Relaxed surfaces of WTeO6 (Pn-3)

Miller indices refer to the conventional cell with roughly a = 7.3 Å. A slab's termination, or an adsorbate's site, needn't be the most stable one. Unless it was free, the lattice is the bulk crystal's, which may come from another functional.

A (100) slab (48 O, 8 Te and 8 W atoms), relaxed in r2SCAN+rVV10+U:
64
Lattice="7.3289 0 0 0 7.3289 0 0 0 29.3974" pbc="T T F"
O 0.396 4.053 7.264
O 3.269 6.941 7.264
O 7.106 1.784 8.617
O 3.887 1.88 8.617
O 5.438 3.953 8.667
O 5.555 7.041 8.667
W 0.029 3.698 8.876
W 3.636 7.296 8.876
Te 7.261 0.072 9.386
O 1.794 0.314 9.412
O 1.87 3.35 9.412
Te 3.733 3.593 9.386
O 3.438 5.44 9.464
O 0.227 5.554 9.464
O 4.007 0.292 10.922
O 6.986 3.373 10.922
O 6.866 0.43 11.111
O 4.127 3.235 11.111
O 0.313 5.527 12.492
O 3.351 5.467 12.492
O 1.812 0.359 12.556
O 1.853 3.305 12.556
Te 3.678 0.005 12.71
Te 7.315 3.659 12.71
W 3.655 3.669 13.006
W 0.01 7.325 13.006
O 5.502 4.024 13.191
O 5.491 6.97 13.191
O 3.956 1.818 13.252
O 7.037 1.846 13.252
O 0.351 3.979 14.621
O 3.313 7.014 14.621
O 3.313 3.979 14.777
O 0.351 7.014 14.777
O 3.956 1.846 16.145
O 7.037 1.818 16.145
O 5.491 4.024 16.206
O 5.502 6.97 16.206
W 0.01 3.669 16.391
W 3.655 7.325 16.391
Te 7.315 0.005 16.687
Te 3.678 3.659 16.687
O 1.853 0.359 16.841
O 1.812 3.305 16.841
O 0.313 5.467 16.906
O 3.351 5.527 16.906
O 4.127 0.43 18.286
O 6.866 3.235 18.286
O 6.986 0.292 18.475
O 4.007 3.373 18.475
O 0.227 5.44 19.934
O 3.438 5.554 19.934
Te 3.733 0.072 20.012
O 1.87 0.314 19.985
O 1.794 3.35 19.985
Te 7.261 3.593 20.012
W 3.636 3.698 20.521
W 0.029 7.296 20.521
O 5.555 3.953 20.73
O 5.438 7.041 20.73
O 3.887 1.784 20.781
O 7.106 1.88 20.781
O 3.269 4.053 22.134
O 0.396 6.941 22.134

A (100) slab (72 O, 12 Te and 12 W atoms), relaxed in r2SCAN+rVV10+U with the first 36 atoms held:
96
Lattice="7.3289 0 0 0 7.3289 0 0 0 36.7263" pbc="T T F"
O 0.371 3.983 14.699
O 3.294 3.983 14.699
O 0.371 7.011 14.699
O 3.294 7.011 14.699
O 3.983 1.832 16.16
O 7.011 1.832 16.16
O 5.497 4.035 16.213
O 5.497 6.958 16.213
Te 0 0 16.531
W 3.664 0 16.531
W 0 3.664 16.531
Te 3.664 3.664 16.531
O 1.832 0.371 16.849
O 1.832 3.294 16.849
O 0.318 5.497 16.902
O 3.346 5.497 16.902
O 4.035 0.318 18.363
O 6.958 0.318 18.363
O 4.035 3.346 18.363
O 6.958 3.346 18.363
O 0.318 5.497 19.825
O 3.346 5.497 19.825
O 1.832 0.371 19.877
O 1.832 3.294 19.877
W 0 0 20.195
Te 3.664 0 20.195
Te 0 3.664 20.195
W 3.664 3.664 20.195
O 5.497 4.035 20.513
O 5.497 6.958 20.513
O 3.983 1.832 20.566
O 7.011 1.832 20.566
O 0.371 3.983 22.028
O 3.294 3.983 22.027
O 0.371 7.011 22.027
O 3.294 7.011 22.028
O 0.443 4.101 7.354
O 3.221 6.893 7.354
O 7.108 1.794 8.619
O 3.885 1.87 8.619
O 5.444 3.951 8.669
O 5.55 7.042 8.669
W 0.028 3.7 8.947
W 3.636 7.293 8.947
Te 7.262 0.075 9.365
Te 3.731 3.59 9.365
O 1.789 0.326 9.477
O 1.876 3.339 9.477
O 3.459 5.43 9.54
O 0.206 5.563 9.54
O 3.981 0.268 10.977
O 7.012 3.397 10.977
O 6.834 0.46 11.085
O 4.16 3.204 11.085
O 1.803 0.374 12.549
O 1.862 3.291 12.549
O 0.322 5.536 12.49
O 3.343 5.457 12.49
Te 0.011 3.678 12.798
Te 3.653 7.316 12.798
W 7.315 0.016 12.925
W 3.678 3.648 12.925
O 5.504 4.036 13.191
O 5.489 6.957 13.191
O 3.972 1.815 13.257
O 7.021 1.85 13.257
O 3.972 1.85 23.47
O 7.021 1.815 23.47
O 5.489 4.036 23.535
O 5.504 6.957 23.535
W 3.678 0.016 23.802
W 7.315 3.648 23.802
Te 3.653 3.678 23.929
Te 0.011 7.316 23.929
O 1.862 0.374 24.178
O 1.803 3.291 24.178
O 0.322 5.457 24.237
O 3.343 5.536 24.237
O 4.16 0.46 25.642
O 6.834 3.204 25.642
O 7.012 0.268 25.749
O 3.981 3.397 25.749
O 1.876 0.326 27.249
O 1.789 3.339 27.249
O 0.206 5.43 27.187
O 3.459 5.563 27.187
Te 3.731 0.075 27.361
Te 7.262 3.59 27.361
W 3.636 3.7 27.779
W 0.028 7.293 27.779
O 3.885 1.794 28.107
O 7.108 1.87 28.107
O 5.55 3.951 28.057
O 5.444 7.042 28.057
O 3.221 4.101 29.372
O 0.443 6.893 29.372
